Relaxed structures: Fm-3m Rh(110) on Pm-3m NdCd(110)

6 cells of Rh(110) on 3 of NdCd(110), with [1-11] along [1-11]; the film is strained by +0.7% and +0.7% in the plane and −0.2% along its normal. The learned potential PET-MAD placed the film on the substrate, for up to three pairs of terminations. DFT then relaxed up to 6 Å on each side of the interface, with the rest of the substrate held and the rest of the film rigid, and the same atoms of each slab alone.

The interface (Cd15Nd15Rh54), relaxed in r2SCAN+rVV10:
84
Lattice="3.8227 5.4061 0 -7.6454 5.4061 0 0 0 38.4" pbc="T T F"
Nd -3.825 5.405 7.247
Nd -0.003 5.405 7.247
Nd 3.82 5.405 7.247
Cd -1.91 2.705 7.548
Cd 1.913 2.705 7.548
Cd -1.91 8.111 7.548
Cd -5.729 5.41 9.937
Cd -1.906 5.41 9.937
Cd 1.917 5.41 9.937
Nd -0.007 2.701 10.252
Nd -3.83 8.107 10.252
Nd -0.007 8.107 10.252
Nd 0 0 12.963
Cd -1.911 2.703 12.963
Cd 1.911 2.703 12.963
Nd -3.823 5.406 12.963
Nd 0 5.406 12.963
Cd -1.911 8.109 12.963
Nd -0.155 2.602 15.601
Nd -3.733 2.854 15.586
Cd 1.848 5.304 15.594
Cd -1.879 5.549 15.615
Nd -3.802 8.173 15.742
Cd -5.707 5.486 15.937
Cd 1.413 2.447 18.177
Nd 0.02 5.414 18.312
Cd -1.337 8.524 18.261
Cd -2.013 2.84 18.816
Nd -3.604 6.145 18.772
Nd -4.006 10.373 18.768
Rh -0.031 1.663 20.499
Rh -3.896 4.134 20.548
Rh -1.384 5.104 20.544
Rh 1.289 6.064 20.551
Rh -5.125 7.903 20.563
Rh -2.608 8.688 20.58
Rh -1.962 2.886 21.842
Rh 3.16 4.705 21.805
Rh -5.784 5.595 21.78
Rh -3.259 6.484 21.808
Rh 0.606 3.842 21.854
Rh -0.703 7.337 21.855
Rh -0.046 1.548 23.154
Rh -3.875 4.233 23.175
Rh -1.323 5.138 23.199
Rh 1.227 6.045 23.198
Rh -5.15 7.854 23.18
Rh -2.595 8.741 23.189
Rh -1.961 2.889 24.518
Rh 0.591 3.787 24.524
Rh 3.145 4.696 24.525
Rh -5.785 5.596 24.507
Rh -3.245 6.491 24.526
Rh -0.69 7.393 24.524
Rh -0.05 1.538 25.852
Rh -3.873 4.241 25.852
Rh -1.324 5.142 25.852
Rh 1.224 6.043 25.852
Rh -5.147 7.845 25.852
Rh -2.599 8.746 25.852
Rh -1.962 2.889 27.141
Rh 0.587 3.79 27.141
Rh 3.135 4.691 27.141
Rh -5.785 5.592 27.141
Rh -3.236 6.493 27.141
Rh -0.688 7.394 27.141
Rh -0.047 1.539 28.508
Rh -3.87 4.242 28.508
Rh -1.322 5.143 28.508
Rh 1.227 6.044 28.508
Rh -5.144 7.846 28.508
Rh -2.596 8.747 28.508
Rh -1.96 2.889 29.864
Rh 0.588 3.79 29.864
Rh 3.137 4.691 29.864
Rh -5.783 5.592 29.864
Rh -3.234 6.493 29.864
Rh -0.686 7.394 29.864
Rh -0.047 1.535 31.053
Rh -3.87 4.238 31.053
Rh -1.321 5.139 31.053
Rh 1.227 6.04 31.053
Rh -5.144 7.842 31.053
Rh -2.595 8.743 31.053

The strained slab of Fm-3m Rh(110) alone (Rh54), relaxed in r2SCAN+rVV10:
54
Lattice="3.8227 5.4061 0 -7.6454 5.4061 0 0 0 24" pbc="T T F"
Rh -0.109 1.593 6.792
Rh -3.931 4.296 6.792
Rh -1.383 5.197 6.792
Rh 1.166 6.098 6.792
Rh -5.206 7.9 6.792
Rh -2.657 8.801 6.792
Rh -2.02 2.945 7.993
Rh 0.528 3.846 7.993
Rh 3.077 4.747 7.993
Rh -5.843 5.648 7.993
Rh -3.294 6.549 7.993
Rh -0.746 7.45 7.993
Rh -0.109 1.593 9.336
Rh -3.932 4.296 9.336
Rh -1.383 5.197 9.336
Rh 1.165 6.098 9.336
Rh -5.206 7.901 9.336
Rh -2.657 8.802 9.336
Rh -2.02 2.945 10.7
Rh 0.528 3.846 10.7
Rh 3.077 4.747 10.7
Rh -5.843 5.648 10.7
Rh -3.294 6.549 10.7
Rh -0.746 7.45 10.7
Rh -0.109 1.593 12.011
Rh -3.932 4.296 12.011
Rh -1.383 5.197 12.011
Rh 1.165 6.098 12.011
Rh -5.206 7.9 12.011
Rh -2.658 8.801 12.011
Rh -2.021 2.945 13.3
Rh 0.528 3.846 13.3
Rh 3.076 4.747 13.3
Rh -5.844 5.648 13.3
Rh -3.295 6.549 13.3
Rh -0.747 7.45 13.3
Rh -0.106 1.595 14.666
Rh -3.929 4.298 14.666
Rh -1.381 5.199 14.666
Rh 1.168 6.1 14.666
Rh -5.203 7.902 14.666
Rh -2.655 8.803 14.666
Rh -2.019 2.944 16.023
Rh 0.529 3.845 16.023
Rh 3.078 4.746 16.023
Rh -5.842 5.647 16.023
Rh -3.293 6.548 16.023
Rh -0.745 7.449 16.023
Rh -0.106 1.591 17.212
Rh -3.929 4.294 17.212
Rh -1.38 5.195 17.212
Rh 1.168 6.096 17.212
Rh -5.203 7.898 17.212
Rh -2.654 8.799 17.212
